Relaxed surfaces of Ge4Nb4Mn4Os3Fe9 (R3)

Miller indices refer to the conventional cell with roughly a = 9.8 Å, c = 11.8 Å. A slab's termination, or an adsorbate's site, needn't be the most stable one. Unless it was free, the lattice is the bulk crystal's, which may come from another functional.

A (11-20) slab (27 Fe, 12 Ge, 12 Mn, 12 Nb and 9 Os atoms, net moment 103.2 μB), relaxed in r2SCAN+rVV10 with the first 28 atoms held:
72
Lattice="6.9152 0 0 -0.0232 9.7713 0 0 0 29.3845" pbc="T T F"
Fe 5.234 3.626 12.207
Fe 1.665 6.144 12.196
Fe 1.744 1.224 12.284
Fe 5.146 8.554 12.294
Mn 4.322 1.2 13.444
Fe 0.028 2.434 13.428
Ge 6.897 4.872 13.387
Fe 6.862 7.344 13.418
Nb 2.624 3.721 13.462
Mn 4.319 6.124 13.462
Nb 2.595 8.581 13.515
Ge 6.887 9.764 13.462
Fe 1.696 1.258 14.674
Os 5.179 3.653 14.682
Os 1.709 6.1 14.694
Fe 5.208 8.51 14.674
Nb 6.033 1.279 15.883
Ge 3.389 2.469 15.944
Mn 0.853 3.647 15.931
Nb 6.095 6.112 15.883
Ge 3.484 7.28 15.949
Mn 0.816 8.55 15.905
Os 3.424 9.768 15.905
Fe 3.442 4.89 15.984
Fe 1.677 1.258 17.09
Fe 5.222 8.512 17.101
Fe 5.157 3.669 17.188
Fe 1.732 6.11 17.178
Fe 4.737 3.721 7.484
Fe 2.111 6.07 7.485
Ge 6.863 0.035 8.398
Ge 6.864 4.923 8.43
Fe 6.823 2.469 8.518
Fe 0.057 7.356 8.527
Mn 4.345 1.264 8.718
Mn 4.37 6.077 8.714
Nb 2.517 3.708 8.823
Nb 2.585 8.591 8.838
Os 1.709 1.225 9.718
Os 5.153 8.53 9.689
Fe 5.225 3.63 9.775
Fe 1.665 6.193 9.78
Nb 6.117 1.215 11.007
Mn 0.808 3.687 11.048
Nb 6.039 6.151 11.002
Ge 3.496 2.37 11.088
Os 3.42 4.867 11.059
Ge 3.422 7.333 11.104
Mn 0.843 8.545 11.081
Fe 3.426 9.768 11.096
Mn 4.311 1.256 18.322
Fe 6.863 2.447 18.28
Ge 0.001 4.857 18.286
Mn 4.291 6.102 18.312
Fe -0.003 7.305 18.305
Ge -0.001 9.729 18.257
Nb 2.637 3.682 18.4
Nb 2.627 8.589 18.352
Fe 5.206 3.623 19.559
Fe 1.694 6.145 19.561
Os 5.154 8.573 19.642
Os 1.708 1.211 19.672
Nb 6.077 1.324 20.521
Nb 5.975 6.136 20.531
Mn 0.871 3.687 20.625
Mn 0.846 8.504 20.654
Fe 3.447 0.013 20.844
Os 3.428 4.902 20.796
Ge 3.422 2.456 20.98
Ge 3.382 7.368 21.009
Fe 5.506 3.86 21.903
Fe 1.313 5.942 21.891

A (11-20) slab (27 Fe, 12 Ge, 12 Mn, 12 Nb and 9 Os atoms, net moment 103.5 μB), relaxed in r2SCAN+rVV10 with the first 28 atoms held:
72
Lattice="6.9152 0 0 -0.0232 9.7713 0 0 0 29.4509" pbc="T T F"
Fe 5.234 3.626 12.284
Fe 1.665 6.144 12.273
Fe 1.744 1.224 12.361
Fe 5.146 8.554 12.371
Mn 4.322 1.2 13.521
Fe 0.028 2.434 13.505
Nb 2.624 3.721 13.539
Ge 6.897 4.872 13.464
Mn 4.319 6.124 13.539
Fe 6.862 7.344 13.495
Ge 6.887 9.764 13.539
Nb 2.595 8.581 13.592
Fe 1.696 1.258 14.751
Os 5.179 3.653 14.759
Os 1.709 6.1 14.771
Fe 5.208 8.51 14.752
Nb 6.033 1.279 15.96
Ge 3.389 2.469 16.021
Mn 0.853 3.647 16.008
Nb 6.095 6.112 15.96
Ge 3.484 7.28 16.026
Mn 0.816 8.55 15.982
Os 3.424 9.768 15.982
Fe 3.442 4.89 16.061
Fe 1.677 1.258 17.167
Fe 5.222 8.512 17.178
Fe 5.157 3.669 17.265
Fe 1.732 6.11 17.255
Fe 4.762 3.7 7.542
Fe 2.16 6.237 7.548
Fe 4.699 8.34 7.473
Ge 6.892 0.025 8.389
Ge 6.898 4.917 8.481
Fe 0.022 7.339 8.532
Fe 6.819 2.461 8.57
Mn 4.33 1.222 8.717
Mn 4.397 6.053 8.754
Nb 2.531 3.719 8.889
Nb 2.54 8.596 8.889
Os 1.693 1.241 9.796
Fe 5.226 3.626 9.837
Fe 1.66 6.186 9.843
Os 5.191 8.539 9.847
Nb 6.122 1.201 11.052
Ge 3.499 2.371 11.143
Mn 0.808 3.688 11.121
Os 3.426 4.873 11.125
Nb 6.046 6.162 11.077
Fe 3.445 0.002 11.167
Ge 3.411 7.338 11.171
Mn 0.837 8.547 11.171
Ge 0.011 9.72 18.309
Mn 4.319 1.25 18.39
Fe 6.861 2.446 18.373
Ge -0.004 4.853 18.372
Mn 4.31 6.111 18.376
Fe -0.004 7.298 18.386
Nb 2.634 8.592 18.42
Nb 2.64 3.693 18.475
Fe 1.703 6.136 19.637
Fe 5.225 3.611 19.695
Os 5.166 8.571 19.721
Os 1.702 1.207 19.756
Nb 6.071 1.248 20.562
Nb 5.951 6.136 20.605
Mn 0.856 3.712 20.691
Mn 0.858 8.501 20.715
Os 3.434 4.898 20.815
Fe 3.453 0.027 20.922
Ge 3.445 2.469 21.02
Ge 3.386 7.383 21.071
Fe 1.401 6.017 21.958

A (0001) slab (27 Fe, 12 Ge, 12 Mn, 12 Nb and 9 Os atoms, net moment 104.1 μB), relaxed in r2SCAN+rVV10 with the first 24 atoms held:
72
Lattice="9.7877 0 0 4.8939 8.4764 0 0 0 25.2711" pbc="T T F"
Mn 2.443 1.39 11.376
Mn 7.362 1.421 11.376
Mn 4.876 5.666 11.376
Mn 9.788 5.651 11.412
Ge 0 0 11.881
Ge 4.819 0.003 11.875
Ge 7.376 4.172 11.875
Ge 2.487 4.302 11.875
Nb 9.84 2.826 12.426
Nb 7.315 7.018 12.426
Nb 12.208 7.109 12.426
Nb 4.894 2.825 12.457
Fe 3.628 0.645 13.884
Fe 1.212 0.661 13.895
Os 6.126 0.706 13.874
Fe 8.609 0.719 13.895
Os 2.443 2.819 13.874
Fe 7.415 2.819 13.884
Fe 8.62 4.925 13.875
Fe 3.639 5.012 13.884
Os 6.114 4.952 13.874
Fe 11 5.002 13.875
Fe 9.743 7.025 13.875
Fe 4.86 7.096 13.895
Mn 0 0 7.633
Mn 4.856 0.025 7.594
Mn 7.338 4.193 7.594
Mn 2.487 4.258 7.594
Ge 4.894 2.825 7.69
Ge 9.771 2.807 7.652
Ge 7.334 7.087 7.652
Ge 12.259 7.058 7.652
Nb 2.43 1.447 8.559
Nb 7.32 1.381 8.559
Nb 4.932 5.649 8.559
Nb 9.788 5.651 8.571
Fe 9.745 1.385 9.9
Fe 4.859 1.454 9.908
Fe 3.724 3.541 9.908
Fe 6.099 3.481 9.908
Fe 8.533 3.458 9.886
Os 10.999 3.525 9.901
Os 7.341 5.665 9.901
Fe 12.314 5.661 9.886
Fe 13.504 7.747 9.9
Fe 6.115 7.821 9.9
Fe 8.516 7.834 9.886
Os 11.023 7.763 9.901
Mn 9.769 2.851 15.35
Mn 12.222 7.035 15.35
Mn 7.373 7.067 15.35
Mn 4.894 2.825 15.391
Ge 2.525 1.302 15.876
Ge 7.398 1.536 15.876
Ge 4.759 5.638 15.876
Ge 9.788 5.651 15.856
Nb 5.005 0.009 16.429
Nb 2.399 4.138 16.429
Nb 7.278 4.33 16.429
Nb 0 0 16.488
Os 10.915 2.068 17.736
Os 6.121 6.466 17.736
Os 12.327 8.419 17.736
Fe 6.036 2.107 17.868
Fe 3.701 2.196 17.868
Fe 4.945 4.173 17.868
Fe 9.765 4.236 17.85
Fe 11.024 6.339 17.85
Fe 8.574 6.378 17.85
Fe 2.561 0.003 18.088
Fe 8.505 2.216 18.088
Fe 3.616 6.257 18.088

A (10-11) slab (18 Fe, 8 Ge, 8 Mn, 8 Nb and 6 Os atoms, net moment 69.1 μB), relaxed in r2SCAN+rVV10 with the first 21 atoms held:
48
Lattice="6.9152 0 0 -0.0116 6.9152 0 0 0 28.5852" pbc="T T F"
Os 1.697 3.427 11.715
Fe 6.85 5.208 11.694
Fe 3.43 1.659 11.771
Fe 5.134 6.859 11.757
Nb 6.084 2.594 12.564
Nb 2.584 6.014 12.638
Ge 3.472 3.372 13.437
Fe 5.197 5.143 13.407
Ge 6.875 6.887 13.438
Fe 1.721 1.676 13.477
Mn 4.299 0.837 14.28
Mn 0.805 4.3 14.305
Fe 0.005 1.721 15.142
Fe 5.211 3.427 15.123
Fe 1.673 0.008 15.19
Os 3.412 5.161 15.167
Nb 2.601 2.605 16.076
Nb 5.998 6.082 16.059
Ge 6.874 3.472 16.839
Os 5.155 1.694 16.89
Fe 1.642 5.213 16.897
Mn 0.896 4.275 7.555
Fe 5.245 3.412 8.048
Fe 0.17 1.662 8.241
Fe 1.709 6.835 8.19
Os 3.463 4.951 8.394
Nb 2.622 2.63 9.234
Nb 5.983 6.046 9.187
Os 5.189 1.686 9.897
Ge 6.853 3.474 9.951
Fe 1.633 5.244 9.992
Ge 3.388 6.891 9.979
Mn 0.848 0.814 10.867
Mn 4.312 4.3 10.899
Ge 3.355 6.884 16.926
Mn 0.835 0.792 17.756
Mn 4.295 4.299 17.771
Fe 5.119 6.807 18.637
Fe 3.404 1.663 18.665
Os 1.686 3.41 18.688
Fe 6.83 5.18 18.66
Nb 6.071 2.557 19.336
Nb 2.54 5.96 19.428
Fe 5.075 5.169 20.294
Ge 6.842 0.022 20.421
Fe 1.784 1.527 20.355
Ge 3.498 3.357 20.486
Mn 4.322 0.813 20.936

A (01-12) slab (27 Fe, 12 Ge, 12 Mn, 12 Nb and 9 Os atoms, net moment 105.1 μB), relaxed in r2SCAN+rVV10 with the first 28 atoms held:
72
Lattice="6.9152 0 0 0 9.7877 0 0 0 29.4611" pbc="T T F"
Ge 3.472 2.407 12.236
Fe 0.005 0.034 12.276
Fe 6.85 4.938 12.3
Ge 3.366 7.306 12.311
Fe 5.211 1.255 13.468
Mn 0.805 2.451 13.506
Fe 5.197 3.682 13.466
Nb 2.584 4.841 13.537
Fe 5.134 6.062 13.51
Mn 0.83 7.319 13.488
Os 5.155 8.568 13.494
Nb 2.601 0 13.562
Ge 6.874 0.075 14.714
Os 3.412 2.451 14.724
Ge 6.875 4.894 14.72
Fe 3.419 7.266 14.732
Mn 4.287 4.912 15.927
Os 1.686 8.556 15.941
Mn 4.296 0 15.965
Fe 1.642 1.266 15.985
Nb 5.998 2.473 16.006
Fe 1.661 3.682 15.985
Fe 1.709 6.072 15.951
Nb 6.072 7.367 15.954
Ge 3.461 7.301 17.121
Fe 6.839 0.044 17.185
Ge 3.355 2.412 17.196
Fe 6.909 4.928 17.161
Ge 3.208 2.437 7.429
Fe 0.137 4.896 7.433
Fe 5.178 8.585 8.516
Fe 5.082 1.215 8.617
Os 5.117 3.707 8.596
Fe 5.197 6.172 8.551
Mn 0.818 2.527 8.686
Mn 0.838 7.256 8.746
Nb 2.596 4.87 8.817
Nb 2.697 9.783 8.815
Ge 0.018 0.028 9.692
Os 3.447 7.371 9.764
Fe 3.451 2.369 9.865
Ge 6.82 4.955 9.886
Mn 4.323 0.024 11.087
Fe 1.718 1.176 11.065
Nb 6.076 2.464 11.076
Os 1.7 3.669 11.086
Mn 4.313 4.893 11.089
Fe 1.65 6.168 11.114
Nb 5.999 7.381 11.118
Fe 1.661 8.568 11.089
Fe 5.2 6.143 18.319
Fe 5.188 8.583 18.348
Fe 5.134 1.175 18.394
Mn 0.847 2.422 18.354
Os 5.16 3.67 18.365
Nb 2.592 4.9 18.441
Mn 0.817 7.338 18.356
Nb 2.538 9.724 18.409
Ge 0.032 4.981 19.534
Fe 3.369 2.387 19.603
Os 3.431 7.346 19.697
Ge 6.778 0.036 19.794
Nb 5.967 7.256 20.606
Mn 4.181 0.043 20.721
Nb 6.067 2.594 20.657
Mn 4.301 4.876 20.771
Fe 1.735 1.205 20.853
Os 1.683 3.673 20.87
Fe 1.675 6.171 20.929
Fe 1.664 8.567 20.872
Ge 3.633 2.455 21.998
Fe 6.735 4.948 22.038

A (02-21) slab (27 Fe, 12 Ge, 12 Mn, 12 Nb and 9 Os atoms, net moment 107 μB), relaxed in r2SCAN+rVV10 with the first 24 atoms held:
72
Lattice="9.7713 0 0 -4.8693 8.4717 0 0 0 25.3469" pbc="T T F"
Os 4.874 1.424 11.44
Ge 7.347 1.489 11.442
Fe 6.14 3.552 11.386
Fe 2.434 5.607 11.441
Ge 4.872 5.616 11.385
Fe -2.427 5.658 11.392
Ge -0.007 5.658 11.446
Os 3.657 7.769 11.447
Ge 2.386 1.406 11.507
Fe -0.003 1.465 11.508
Fe 1.22 3.548 11.497
Fe -1.257 7.731 11.465
Nb 1.281 7.771 12.917
Nb -1.197 3.549 13.003
Nb 3.714 3.505 12.97
Nb -3.657 7.71 12.96
Fe 1.254 4.968 13.42
Fe 3.614 0.65 13.453
Fe 8.542 0.762 13.48
Os 6.096 4.959 13.45
Mn 1.19 2.114 13.933
Mn -1.223 6.382 13.927
Mn 6.113 2.117 13.953
Mn 3.645 6.377 13.962
Ge 0.014 2.806 7.249
Ge -2.408 7.09 7.311
Fe 1.302 0.741 7.369
Ge 4.9 2.866 7.424
Ge 2.405 7.069 7.384
Fe 7.342 2.746 7.476
Fe 2.5 2.873 7.485
Fe 3.652 4.939 7.512
Fe 0.018 7.079 7.504
Fe 6.069 0.686 7.602
Os -1.238 4.899 7.635
Os 4.912 7.129 7.648
Nb 8.612 0.654 8.942
Nb 1.185 4.873 8.908
Nb 6.174 5.001 8.884
Nb 3.685 0.735 8.974
Os 1.205 2.124 9.429
Fe 6.159 2.146 9.418
Fe 3.576 6.277 9.461
Fe -1.209 6.444 9.484
Mn 3.664 3.549 9.942
Mn 1.212 7.752 9.944
Mn -1.23 3.532 10.002
Mn -3.619 7.774 9.995
Ge 0.014 8.428 15.339
Ge 0.004 0.011 15.417
Fe 7.334 0.014 15.389
Ge 2.488 4.313 15.41
Fe 1.268 6.381 15.38
Os 3.651 2.119 15.48
Fe 8.504 2.083 15.484
Os 0.001 4.243 15.469
Ge 7.298 4.207 15.488
Fe 4.896 4.288 15.54
Fe 6.109 6.367 15.52
Fe -2.443 8.418 15.465
Nb 1.257 2.129 16.805
Nb -1.127 6.353 16.836
Nb 6.113 2.016 16.865
Nb 3.634 6.407 16.882
Fe -3.639 7.773 17.521
Os 1.232 7.782 17.464
Fe -1.222 3.463 17.585
Fe 3.682 3.604 17.576
Mn 3.691 0.633 17.82
Mn 8.596 0.679 17.796
Mn 6.178 4.926 17.806
Mn 1.294 4.956 17.839

A (12-32) slab (36 Fe, 16 Ge, 16 Mn, 16 Nb and 12 Os atoms, net moment 139 μB), relaxed in r2SCAN+rVV10 with the first 36 atoms held:
96
Lattice="9.7713 0 0 -0.0164 11.9841 0 0 0 25.4379" pbc="T T F"
Mn 1.19 2.481 10.937
Mn 6.113 2.501 10.934
Os 3.641 3.989 10.927
Nb 1.264 5.46 10.927
Os 1.194 9.988 10.915
Fe 6.123 9.957 10.906
Fe 8.498 4.007 10.965
Nb 6.098 5.502 10.987
Ge 2.386 0.054 11.642
Fe 9.768 0.055 11.584
Os 4.858 11.971 11.624
Ge 7.33 11.973 11.559
Fe 8.542 2.027 12.288
Mn 3.628 6.504 12.321
Mn 8.532 6.468 12.316
Fe 1.238 7.922 12.32
Fe 6.089 8.033 12.324
Nb 3.673 9.539 12.324
Fe 3.614 2 12.4
Nb 8.584 9.507 12.369
Fe 7.328 3.933 13.038
Ge 9.748 3.987 13.038
Ge 4.856 3.926 13.08
Fe 2.418 3.982 13.089
Fe 1.238 5.96 13.73
Os 6.08 5.991 13.739
Fe 3.612 0.01 13.789
Nb 1.212 1.505 13.811
Nb 6.15 1.463 13.751
Mn 1.211 10.488 13.758
Mn 6.059 10.468 13.761
Os 8.51 11.977 13.751
Ge 2.445 7.976 14.383
Fe 4.866 8.042 14.407
Os 9.744 7.974 14.448
Ge 7.255 8.041 14.466
Fe 7.316 11.666 7.45
Ge 4.849 11.835 7.356
Ge 9.705 11.883 7.416
Fe 2.464 11.692 7.553
Fe 1.284 1.914 8.064
Fe 3.575 8.11 8.056
Os 8.461 8.244 8.14
Os 6.114 1.925 8.233
Mn 1.149 6.513 8.231
Mn 6.063 6.566 8.218
Nb 6.16 9.432 8.303
Nb 1.1 9.495 8.329
Ge 2.475 4.016 8.602
Ge 7.32 4.081 8.566
Fe 4.9 4.057 8.76
Os 0.036 3.922 8.905
Nb 8.527 1.595 9.42
Fe 3.652 6.026 9.407
Fe 8.488 6.01 9.449
Fe 1.238 0.088 9.49
Nb 3.753 1.501 9.479
Mn 3.638 10.443 9.532
Fe 6.13 11.878 9.476
Mn 8.522 10.502 9.594
Fe 2.432 7.926 10.169
Ge 9.709 7.879 10.296
Ge 4.826 7.97 10.257
Fe 7.301 7.961 10.268
Mn 3.646 2.466 15.133
Mn 8.506 2.518 15.138
Fe 3.624 10.03 15.083
Fe 6.144 3.929 15.185
Fe 1.203 4.028 15.182
Nb 3.692 5.491 15.201
Nb 8.54 5.542 15.151
Fe 8.469 9.998 15.218
Ge 4.898 0.002 15.807
Fe 7.32 0.001 15.934
Ge 0.023 11.905 15.85
Fe 2.438 11.947 15.873
Nb 1.272 9.425 16.481
Nb 6.037 9.472 16.523
Os 1.179 2.008 16.636
Fe 6.114 1.977 16.608
Mn 1.194 6.459 16.554
Mn 6.105 6.498 16.598
Os 3.644 7.993 16.599
Fe 8.493 8.049 16.656
Os 4.773 4.027 17.21
Fe 9.676 4.096 17.215
Ge 7.255 4.027 17.471
Ge 2.309 4.118 17.484
Nb 8.515 1.495 17.693
Nb 3.626 1.558 17.683
Fe 8.576 6.088 17.842
Mn 3.684 10.531 17.772
Mn 8.574 10.551 17.831
Fe 3.719 6.112 18.031
Fe 1.244 11.833 18.042
Fe 6.061 11.903 18.008

A (2-1-13) slab (36 Fe, 16 Ge, 16 Mn, 16 Nb and 12 Os atoms, net moment 139.2 μB), relaxed in r2SCAN+rVV10 with the first 32 atoms held:
96
Lattice="6.9152 0 0 -0.0116 15.4732 0 0 0 27.2094" pbc="T T F"
Mn 4.319 1.934 11.692
Mn 0.816 9.669 11.675
Fe 5.222 8.522 12.016
Os 1.709 0.757 12.058
Ge 3.378 4.611 12.098
Ge 6.887 12.37 12.055
Nb 6.084 15.106 12.445
Nb 2.613 7.361 12.502
Fe 6.862 2.361 12.835
Os 5.167 6.182 12.823
Os 3.424 10.054 12.83
Fe 1.721 13.877 12.852
Mn 0.842 4.995 13.211
Mn 4.299 12.768 13.195
Fe 5.146 3.809 13.629
Ge 6.886 7.796 13.571
Fe 1.673 11.619 13.638
Ge 3.472 15.412 13.574
Nb 2.595 2.66 14.039
Nb 6.009 10.479 14.04
Fe 5.208 1.537 14.339
Fe 3.43 5.338 14.408
Fe 1.653 9.327 14.401
Fe 0.005 13.173 14.361
Mn 0.816 0.382 14.765
Mn 4.308 8.12 14.782
Ge 6.887 3.083 15.146
Os 1.697 6.944 15.149
Fe 5.211 14.708 15.107
Ge 3.366 10.797 15.189
Nb 6.084 5.819 15.535
Nb 2.601 13.547 15.592
Ge 6.62 10.846 7.449
Fe 4.981 6.913 7.482
Nb 2.672 5.805 8.14
Fe 3.441 8.5 8.129
Fe 0.301 0.605 8.235
Fe 5.234 4.657 8.164
Fe 1.516 12.523 8.189
Nb 5.972 13.442 8.155
Mn 0.853 3.41 8.736
Mn 4.239 11.199 8.721
Fe 5.233 2.307 8.802
Ge 0.008 6.192 8.879
Os 1.633 10.107 8.943
Ge 3.326 13.913 8.856
Nb 6.11 8.912 9.386
Nb 2.624 1.199 9.551
Os 3.488 3.834 9.668
Fe 1.737 7.722 9.715
Os 5.168 15.464 9.654
Fe 6.867 11.664 9.787
Mn 4.333 6.619 10.161
Mn 0.864 14.293 10.179
Ge 6.847 1.609 10.509
Ge 3.457 9.251 10.456
Fe 1.693 5.439 10.564
Fe 5.103 13.095 10.567
Nb 6.021 4.3 10.948
Nb 2.575 11.951 10.97
Fe 1.663 3.154 11.321
Fe 0.038 6.983 11.26
Fe 5.207 10.816 11.272
Fe 3.428 14.607 11.289
Fe 1.737 4.594 15.926
Os 5.164 12.364 15.922
Os 3.42 0.756 15.963
Fe 6.849 8.538 15.963
Mn 4.309 3.474 16.276
Mn 0.845 11.173 16.296
Ge 3.552 6.129 16.612
Ge -0.007 14.01 16.643
Fe 1.695 2.321 16.705
Fe 5.134 9.984 16.745
Nb 5.959 1.204 17.12
Nb 2.557 8.783 17.105
Fe 0.063 3.943 17.524
Fe 5.199 7.699 17.488
Fe 3.368 11.525 17.494
Fe 1.654 0.051 17.591
Mn 4.247 14.291 17.838
Mn 0.772 6.599 17.857
Fe 5.224 5.346 18.33
Os 1.644 13.116 18.292
Nb 2.611 4.309 18.393
Ge 6.831 9.289 18.396
Nb 6.082 12.035 18.433
Ge 3.375 1.496 18.451
Os 5.316 2.89 18.862
Os 3.257 6.921 18.904
Fe 6.734 14.842 19.046
Fe 1.756 10.754 19.061
Mn 0.865 2.022 19.238
Mn 4.203 9.616 19.29
Ge 3.628 12.361 19.732
Fe 1.797 8.52 19.816

A (3-2-12) slab (36 Fe, 16 Ge, 16 Mn, 16 Nb and 12 Os atoms, net moment 140.2 μB), relaxed in r2SCAN+rVV10 with the first 36 atoms held:
96
Lattice="9.7713 0 0 0.0164 11.9841 0 0 0 25.4426" pbc="T T F"
Ge 2.37 0.018 11.043
Os 4.858 0.013 10.973
Ge 7.33 0.075 10.954
Fe 9.752 0.073 11.024
Nb 3.698 2.484 11.723
Nb 8.558 2.537 11.739
Fe 1.238 4.013 11.66
Os 6.08 4.015 11.691
Mn 3.628 5.523 11.701
Mn 8.532 5.516 11.666
Fe 3.612 9.964 11.719
Os 8.526 9.994 11.689
Ge 9.742 7.943 12.348
Fe 2.442 7.985 12.342
Ge 4.862 8.004 12.392
Fe 7.303 7.953 12.405
Fe 1.238 5.997 13.038
Fe 8.526 0.069 13.118
Mn 1.173 1.494 13.095
Mn 6.097 1.503 13.112
Fe 6.089 6.03 13.143
Nb 1.212 10.442 13.135
Nb 6.15 10.485 13.075
Fe 3.614 11.938 13.13
Os 9.744 4.01 13.797
Ge 2.445 4.072 13.778
Fe 4.866 4.07 13.848
Ge 7.255 4.014 13.867
Os 3.624 2.007 14.513
Fe 8.481 1.977 14.543
Nb 8.584 6.481 14.547
Os 1.194 8.012 14.515
Fe 6.123 8.01 14.483
Mn 3.646 9.513 14.49
Mn 8.514 9.519 14.525
Nb 3.673 6.534 14.563
Fe 3.544 3.79 7.441
Fe 8.5 3.828 7.438
Fe 1.154 10.122 7.382
Fe 6.025 10.12 7.55
Mn 1.149 5.434 7.6
Mn 6.061 5.429 7.618
Nb 1.196 2.375 7.802
Nb 6.123 2.402 7.76
Ge 7.292 7.99 7.991
Ge 2.464 8.056 7.963
Os 0.029 8.086 8.225
Fe 4.902 8.078 8.194
Os 1.223 0.002 8.81
Fe 6.135 0.032 8.785
Os 3.618 5.998 8.804
Fe 8.504 5.968 8.775
Mn 3.661 1.523 8.936
Nb 3.691 10.543 8.947
Nb 8.585 10.458 8.947
Mn 8.555 1.517 8.986
Fe 7.334 3.986 9.504
Fe 2.414 3.959 9.576
Ge 4.816 3.988 9.576
Ge 9.721 4.048 9.627
Fe 6.12 2.005 10.243
Nb 1.281 6.527 10.247
Nb 6.11 6.472 10.301
Fe 8.461 7.927 10.267
Fe 3.653 8.057 10.262
Mn 1.238 9.474 10.295
Mn 6.084 9.476 10.268
Fe 1.197 2.034 10.36
Ge 4.899 11.935 15.125
Fe 7.338 11.975 15.137
Ge 0.004 0.027 15.186
Fe 2.436 11.922 15.262
Nb 6.096 2.406 15.926
Nb 1.249 2.498 15.852
Fe 6.12 9.988 15.913
Fe 8.485 3.91 15.955
Fe 3.636 4.081 15.962
Mn 1.211 5.501 16.013
Mn 6.048 5.485 16.024
Fe 1.199 10.031 16.043
Os 4.749 7.996 16.534
Fe 9.694 8.1 16.675
Ge 2.315 7.967 16.866
Ge 7.213 8.035 16.885
Os 8.486 5.958 17.15
Nb 3.71 10.502 17.083
Nb 8.42 10.626 17.121
Mn 3.661 1.444 17.199
Mn 8.594 1.497 17.193
Os 6.133 0.119 17.307
Fe 1.231 0.09 17.404
Fe 3.613 5.9 17.416
Fe 2.365 3.702 17.88
Fe 7.27 3.833 17.953
Ge 4.84 3.75 18.069
Ge 9.749 3.94 18.055

A (10-10) slab (36 Fe, 16 Ge, 16 Mn, 16 Nb and 12 Os atoms, net moment 140.2 μB), relaxed in r2SCAN+rVV10 with the first 36 atoms held:
96
Lattice="9.7877 0 0 0 11.9574 0 0 0 25.4546" pbc="T T F"
Os 1.22 2.002 10.995
Fe 3.726 2.001 10.969
Fe 6.106 2.001 11.045
Fe 8.532 1.991 11.056
Ge 4.894 0.009 11.694
Ge 9.713 0.014 11.697
Mn 4.894 4.464 11.694
Mn 9.77 4.5 11.709
Os 2.443 5.987 11.687
Fe 7.415 5.977 11.688
Nb 0.052 7.435 11.695
Nb 4.894 7.404 11.694
Fe 8.522 9.963 12.339
Os 1.232 9.973 12.4
Fe 3.716 9.952 12.414
Fe 6.106 9.952 12.355
Ge 7.376 7.986 13.041
Mn 2.469 0.514 13.115
Mn 7.337 0.514 13.084
Fe 4.85 2.001 13.069
Fe 9.754 1.98 13.14
Nb 2.421 3.449 13.062
Nb 7.314 3.449 13.152
Ge 2.487 7.986 13.171
Os 6.114 5.987 13.821
Fe 8.62 5.987 13.794
Fe 1.212 5.987 13.871
Fe 3.639 5.977 13.881
Ge 0 3.995 14.52
Ge 4.819 4 14.523
Mn 0 8.449 14.52
Mn 4.876 8.486 14.535
Fe 2.521 9.963 14.514
Os 7.336 9.973 14.513
Nb 0 11.39 14.52
Nb 4.946 11.421 14.52
Fe 0.002 5.834 7.445
Fe 4.835 5.8 7.384
Ge 7.345 0.093 7.456
Ge 2.399 0.044 7.561
Mn 2.436 4.47 7.627
Mn 7.401 4.518 7.624
Nb 2.424 7.32 7.723
Nb 7.351 7.438 7.78
Fe 8.696 10.043 8.041
Fe 3.703 10.035 8.124
Fe 1.374 9.972 8.303
Os 6.274 10.004 8.289
Ge 4.836 8.01 8.726
Fe 2.521 2.016 8.775
Os 7.347 2.064 8.789
Ge 0.019 7.994 8.801
Mn 0.012 0.458 8.893
Mn 4.871 0.468 8.904
Nb 4.99 3.463 8.977
Nb 9.75 3.453 9.011
Fe 1.207 5.964 9.545
Fe 3.633 6.001 9.525
Os 6.111 6.016 9.585
Fe 8.631 5.989 9.606
Ge 2.499 3.991 10.232
Fe 9.751 9.982 10.206
Mn 2.462 8.492 10.307
Fe 4.853 9.949 10.287
Nb 7.312 11.43 10.269
Ge 7.379 4.015 10.391
Mn 7.367 8.475 10.363
Nb 2.429 11.438 10.359
Fe 1.223 1.961 15.184
Fe 3.592 1.954 15.154
Os 6.121 1.985 15.274
Fe 8.594 1.95 15.266
Mn 2.457 4.492 15.792
Mn 7.373 4.485 15.885
Fe 9.738 5.997 15.885
Nb 7.316 7.43 15.932
Fe 4.858 5.955 15.969
Nb 2.404 7.429 16.021
Ge 7.342 0.004 16.188
Ge 2.437 0.054 16.246
Os 1.095 9.924 16.515
Fe 3.661 9.92 16.636
Fe 5.983 9.934 16.62
Fe 8.478 9.856 16.755
Nb 0.126 3.522 17.147
Nb 4.798 3.483 17.154
Mn 0.004 0.542 17.274
Mn 4.83 0.517 17.263
Os 2.446 2.371 17.366
Fe 7.44 2.35 17.42
Ge 4.891 7.936 17.398
Ge 0.038 7.891 17.504
Os 1.303 5.669 17.877
Fe 6.147 5.734 17.894
Fe 8.507 5.78 17.93
Fe 3.691 5.815 17.993
